Relaxed point defects in Li2SrGeTe4 (I-42m)

Each is one defect in a periodic cell, named by the atoms that it adds and removes. Nearby atoms may have rearranged, and its site needn't be the most stable one. Unless it was free, the lattice is the bulk crystal's, which may come from another functional.

Ge in place of one Li atom (Ge7Li11Sr6Te24, charge +3), relaxed in r2SCAN+rVV10:
48
Lattice="-7.5045 0 8.5513 -7.5045 0 -8.5513 -3.7523 -11.2568 -4.2757" pbc="T T T"
Te -9.84 -9.632 -9.899
Ge -11.393 -11.241 -8.489
Te -12.795 -9.658 -7.051
Te -9.669 -5.323 -6.993
Li -14.997 -11.244 -6.503
Li -7.506 -3.714 -6.379
Li -11.249 -7.495 -6.235
Te -9.054 -1.469 -5.768
Te -5.918 -5.889 -5.705
Te -8.901 -8.988 -5.618
Te -13.616 -6.014 -5.625
Sr -11.255 -11.231 -4.275
Ge -15.04 -7.687 -4.29
Ge -7.479 -7.311 -4.267
Sr -11.258 -3.769 -4.266
Te -5.847 -8.927 -2.95
Te -5.96 -1.387 -2.835
Te -13.542 -9 -2.686
Te -8.934 -5.913 -2.691
Li -14.925 -3.67 -2.251
Li -7.571 -3.566 -2.223
Ge -3.766 -7.561 -2.119
Li -11.228 -7.454 -2.121
Li -3.67 0 -2.049
Te -2.235 -2.356 -1.559
Te -9.727 -9.722 -1.545
Te -12.807 -5.254 -1.494
Te -9.798 -2.172 -1.452
Te -5.151 -5.478 -1.28
Ge -11.214 -11.244 -0.069
Ge -11.321 -3.702 -0.039
Sr -14.87 -7.471 0.125
Sr -7.676 -7.524 0.122
Ge -3.588 -3.828 0.057
Te -5.322 -2.427 1.336
Te -12.739 -9.789 1.417
Te -9.847 -5.215 1.443
Te -12.84 -2.184 1.426
Li -11.084 -0.123 1.857
Li -7.559 -3.842 2.084
Li -11.268 -7.526 2.232
Li -3.927 -0.218 2.289
Te -9.066 -9.137 2.815
Te -8.907 -1.548 2.75
Sr -11.28 -3.575 4.151
Te -9.25 -6.145 5.558
Te -5.933 -1.485 5.631
Sr -7.511 -0.14 8.405

Ge in place of one Li atom (Ge7Li11Sr6Te24, charge +1), relaxed in r2SCAN+rVV10:
48
Lattice="-7.5045 0 8.5513 -7.5045 0 -8.5513 -3.7523 -11.2568 -4.2757" pbc="T T T"
Te -9.958 -9.538 -10.052
Ge -11.385 -11.197 -8.592
Te -12.847 -9.746 -7.056
Te -9.656 -5.256 -7.034
Li -11.266 -7.494 -6.573
Li -15.037 -11.253 -6.275
Li -7.524 -11.214 -6.229
Li -7.431 -3.777 -6.225
Te -9.036 -1.538 -5.776
Te -9.046 -8.964 -5.727
Te -13.477 -6.023 -5.724
Te -5.903 -6.056 -5.608
Sr -11.27 -11.234 -4.3
Sr -11.259 -3.783 -4.264
Ge -14.966 -7.504 -4.235
Ge -7.542 -7.51 -4.219
Ge -3.795 -7.511 -3.019
Te -13.456 -1.467 -2.865
Te -5.967 -1.376 -2.937
Te -6.18 -9.169 -2.754
Te -13.519 -9.03 -2.752
Te -16.376 -5.883 -2.784
Te -8.962 -5.939 -2.751
Li -11.236 -7.49 -2.203
Li -15.071 -11.237 -2.078
Li -7.398 -3.691 -2.115
Li -14.889 -3.633 -1.958
Te -9.764 -9.751 -1.456
Te -5.078 -5.459 -1.515
Te -9.733 -2.248 -1.472
Te -2.259 -2.247 -1.513
Te -12.738 -5.266 -1.419
Ge -11.276 -11.247 -0.009
Sr -14.964 -7.485 0.042
Sr -7.552 -7.52 0.045
Ge -3.635 -3.837 -0.029
Ge -11.224 -3.742 0.012
Te -5.347 -2.42 1.297
Te -12.789 -2.246 1.442
Te -12.79 -9.782 1.486
Te -9.756 -5.251 1.507
Li -11.25 -7.532 2.038
Li -7.527 -3.81 2.293
Li -3.934 -0.225 2.266
Te -8.984 -1.491 2.762
Te -9.052 -8.98 2.902
Sr -11.212 -3.655 4.224
Sr -7.529 -0.057 8.519
